Crystal record: Fr2Pt2Br3Cl3 (R-3m)

This crystal was derived from FrPdBr3 (Pm-3m; itself a constructed crystal) by making a 1 + 1 superlattice of Br and Cl (111) planes (on the ordered crystal's own axes), then replacing Pd by Pt.

Method
The geometry is from r2SCAN (VASP, 500 eV cutoff) under symmetry constraints. Values from PBEsol (VASP) and the machine-learned potential PET-MAD-S 1.6 follow a separate relaxation.

Computing times, on virtual CPUs of a shared Intel Xeon server
Method | k-points | One run
r2SCAN (VASP) | 5×5×5 | 2.7 min on 6 CPUs
PBEsol (VASP) | 5×5×5 | 2.3 min on 1 CPU
MVS (VASP) | 5×5×5 | 4.6 min on 1 CPU
HSE06 (VASP) | 3×3×3 | 4.6 min on 16 CPUs
PET-MAD-S 1.6 | n/a | under 1 s on 1 CPU
One run is the wall time to compute the 10-atom cell from scratch, at fixed geometry with those k-points, plus any analysis of its bands, orbitals and charges, which differs between methods.

The formation energy's elemental references include the Br2 molecule. The density of states is a broadened average over interpolated bands, and can be 20% or more from the value at the Fermi level itself. A review of the runs doubts the band gap and density of states, as a missing or small moment may come from starting with too little spin, or none.

Structure
Trigonal, R-3m (No. 166, hexagonal axes), with a = 7.323 Å, c = 17.909 Å
Cl 9e (0, 1/2, 0)
Br 9d (0, 1/2, 1/2)
Pt 6c (0, 0, 0.2538)
Fr 3a (0, 0, 0), 3b (0, 0, 1/2)

Stability
At 0 K, PET-MAD-S 1.6 finds no imaginary vibration in a supercell of 80 atoms.

Properties
Formation energy (eV/atom): r2SCAN gives −1.078, PBEsol gives −0.947, PET-MAD-S 1.6 gives −1.165
Volume per atom (Å³): r2SCAN gives 27.73, PBEsol gives 26.59, PET-MAD-S 1.6 gives 27.92
Bulk modulus (GPa): PET-MAD-S 1.6 gives 54
Density of states at E_F (states/eV per atom): r2SCAN gives 0.23, PBEsol gives 0.25

It has no band gap in r2SCAN, and the states at the Fermi level are mainly Pt d.